Relaxed structures from a DFT study of these cases:
- the reaction Zn(NMe2)* + Cl* + HNMe2(g) → Zn(NMe2)2* + HCl(g) at a top Zn atom (originally bonded to 4 Cl) on δ-ZnCl2(100)
- the reaction Zn(NMe2)2* → Zn vacancy + Zn(NMe2)2(g) at a top Zn atom (originally bonded to 4 Cl) on δ-ZnCl2(100)
- the reaction Zn* + 2 Cl* → Zn vacancy + ZnCl2(g) at a top Zn atom (originally bonded to 4 Cl) on δ-ZnCl2(100)
- the reaction Zn* + 2 Cl* + 2 HNMe2(g) → Zn vacancy + Zn(NMe2)2(g) + 2 HCl(g) at a top Zn atom (originally bonded to 4 Cl) on δ-ZnCl2(100)
- the vacancy left by removing a top Zn atom (originally bonded to 4 Cl) and 2 Cl on δ-ZnCl2(100)
- the etch reaction ZnCl2(s) + 2 HNMe2(g) → Zn(NMe2)2(g) + 2 HCl(g) of bulk ZnCl2 (Pna21)
- a top Zn atom (originally bonded to 4 Cl) carrying 1 NMe2 (the surface has 1 Cl fewer) on δ-ZnCl2(100)
- a top Zn atom (originally bonded to 4 Cl) carrying 2 NMe2 (the surface has 2 Cl fewer) on δ-ZnCl2(100)

They can include metastable forms and reference structures, such as a clean host or a free molecule. Learned potentials proposed many of the starting structures, and made any amorphous part.

A slab (C4Cl46H12N2Zn24), relaxed in r2SCAN+rVV10 with the first 25 atoms held:
88
Lattice="14.2558 0 0 6.3256 12.7756 0 0 0 30" pbc="T T F"
Cl 6.195 4.799 6
Cl 2.006 2.344 6.452
Cl 12.91 4.214 7.251
Cl 17.442 6.959 7.283
Cl 15.6 10.086 7.442
Zn 5.166 5.854 7.519
Cl 10.482 6.869 7.508
Cl 8.412 10.094 7.647
Cl 7.174 0.684 7.755
Zn 14.795 3.113 7.762
Cl 14.066 0.387 8.644
Zn 17.054 8.763 8.643
Zn 15.07 12.024 8.582
Zn 12.102 5.801 8.713
Zn 9.831 8.683 8.748
Cl 10.554 0.621 8.873
Cl 4.771 3.65 9.021
Cl 8.427 3.988 9.052
Cl 6.236 7.026 9.148
Cl 18.858 10.069 9.106
Zn 7.963 11.846 9.054
Zn 6.776 2.445 9.185
Cl 13.71 7.322 9.242
Cl 11.514 10.148 9.256
Cl 3.399 0.429 9.473
Zn 18.576 12.204 9.751
Cl 15.366 3.531 9.905
Zn 7.944 5.916 10.161
Zn 3.111 2.529 10.271
Zn 13.245 9.255 10.377
Cl 11.455 4.644 10.58
Cl 16.63 7.67 10.634
Cl 14.717 11.028 10.582
Cl 9.361 7.621 10.7
Cl 7.449 10.636 10.902
Cl 6.331 1.351 11.149
Cl 18.637 12.67 11.977
Cl 7.35 5.168 12.233
Cl 5.556 8.302 12.293
Cl 14.55 5.574 12.393
Cl 3.492 2.928 12.483
Cl 9.227 2.057 12.594
Zn 12.34 5.158 12.618
Zn 17.58 8.088 12.638
Cl 13.445 8.807 12.59
Cl 10.763 11.784 12.574
Zn 8.567 11.339 12.724
H 13.706 11.548 13.065
Cl 1.082 0.417 13.342
Zn 7.039 1.7 13.314
Cl 16.656 9.958 13.532
Cl 12.568 3.225 13.823
Cl 10.988 6.592 13.761
Zn 18.238 11.535 13.916
H 15.119 12.259 13.856
Cl 8.679 9.418 13.973
C 14.103 11.889 14.019
Cl 3.235 6.463 14.226
Zn 2.674 1.771 14.318
Zn 6.57 8.656 14.263
Zn 10.555 2.386 14.361
Zn 7.667 4.969 14.481
Zn 15.402 5.558 14.487
Zn 12.427 8.208 14.542
N 6.927 0.178 14.577
Cl 6.049 3.35 14.603
H 14.159 11.035 14.699
Zn 11.391 12.346 14.739
Cl 5.539 10.477 15.224
Cl 11.158 0.4 15.367
H 8.556 11.732 15.448
Cl 15.818 3.523 15.452
N 3.605 0.582 15.641
Cl 9.415 3.988 15.592
Cl 6.9 6.815 15.58
Cl 14.042 6.986 15.698
Cl 11.704 10.019 15.674
H 8.499 0.857 15.845
C 7.454 0.539 15.909
C 8.941 12.407 16.207
H 6.878 1.35 16.348
H 4.789 2.159 16.443
H 1.769 0.167 16.65
H 13.749 12.445 16.576
C 4.106 1.385 16.783
H 9.41 11.8 16.989
H 3.271 1.87 17.299
H 4.62 0.745 17.508

A slab (C4Cl46H12N2Zn24), relaxed in r2SCAN+rVV10 with the first 25 atoms held:
88
Lattice="14.2558 0 0 6.3256 12.7756 0 0 0 30" pbc="T T F"
Cl 6.195 4.799 6
Cl 2.006 2.344 6.452
Cl 12.91 4.214 7.251
Cl 17.442 6.959 7.283
Cl 15.6 10.086 7.442
Zn 5.166 5.854 7.519
Cl 10.482 6.869 7.508
Cl 8.412 10.094 7.647
Cl 7.174 0.684 7.755
Zn 14.795 3.113 7.762
Cl 14.066 0.387 8.644
Zn 17.054 8.763 8.643
Zn 15.07 12.024 8.582
Zn 12.102 5.801 8.713
Zn 9.831 8.683 8.748
Cl 10.554 0.621 8.873
Cl 4.771 3.65 9.021
Cl 8.427 3.988 9.052
Cl 6.236 7.026 9.148
Cl 18.858 10.069 9.106
Zn 7.963 11.846 9.054
Zn 6.776 2.445 9.185
Cl 13.71 7.322 9.242
Cl 11.514 10.148 9.256
Cl 3.399 0.429 9.473
Zn 18.573 12.207 9.763
Cl 15.37 3.511 9.911
Zn 7.928 5.905 10.167
Zn 3.119 2.529 10.27
Zn 13.254 9.267 10.394
Cl 11.494 4.639 10.592
Cl 14.689 11.073 10.597
Cl 9.356 7.597 10.698
Cl 16.591 7.722 10.652
Cl 7.448 10.59 10.874
Cl 6.322 1.258 11.078
Cl 18.73 12.667 11.997
Cl 7.123 5.217 12.194
Cl 5.42 8.434 12.314
Cl 9.311 2.225 12.429
Cl 3.632 2.925 12.449
Cl 14.606 5.521 12.399
Cl 10.852 11.461 12.509
Zn 12.389 5.171 12.632
Cl 13.525 8.841 12.609
Zn 8.624 11.277 12.649
Zn 17.436 8.197 12.694
Zn 7.192 1.702 13.118
Cl 1.297 0.424 13.272
Cl 16.5 10.076 13.572
Cl 10.995 6.653 13.669
Cl 12.568 3.256 13.89
Zn 18.108 11.618 13.927
Cl 8.585 9.428 14.037
Zn 3.05 1.593 14.258
Zn 10.506 2.465 14.322
Cl 17.435 6.563 14.276
Zn 6.434 8.715 14.288
Zn 7.586 4.98 14.408
Cl 13.555 12.589 14.358
Zn 15.453 5.411 14.505
Zn 12.408 8.257 14.506
Cl 6.194 3.151 14.589
Zn 11.433 11.587 14.765
Cl 5.432 10.563 15.24
Cl 10.876 0.445 15.325
Cl 1.841 3.388 15.398
N 3.878 0.263 15.545
Cl 9.404 4.125 15.5
Cl 6.766 6.807 15.526
H 8.424 11.849 15.508
Cl 13.951 6.765 15.646
H 14.095 10.287 15.641
N 12.012 9.834 15.657
H 5.587 1.323 16.241
H 10.053 9.254 16.249
C 9.02 12.428 16.208
C 13.297 10.105 16.359
H 2.049 0.423 16.648
C 4.647 0.936 16.621
C 11.031 9.432 16.693
H 13.577 9.252 16.984
H 13.209 10.986 17.006
H 9.341 11.766 17.018
H 4.077 1.763 17.059
H 11.357 8.519 17.206
H 4.864 0.222 17.426
H 10.937 10.213 17.458

A molecule (C4H12N2Zn), relaxed in r2SCAN+rVV10:
19
C4H12N2Zn
Zn 0.008 -0.01 0
N 1.45 0.931 0.451
C 1.998 0.967 1.786
C 2.122 1.844 -0.444
H 1.481 0.267 2.443
H 1.917 1.969 2.237
H 3.066 0.7 1.789
H 1.698 1.794 -1.448
H 3.195 1.611 -0.524
H 2.045 2.888 -0.101
N -1.417 -0.979 -0.448
C -2.775 -0.501 -0.346
C -1.343 -2.313 -0.995
H -3.385 -1.151 0.3
H -3.272 -0.469 -1.329
H -2.808 0.506 0.073
H -1.775 -2.364 -2.007
H -1.894 -3.036 -0.374
H -0.309 -2.655 -1.061
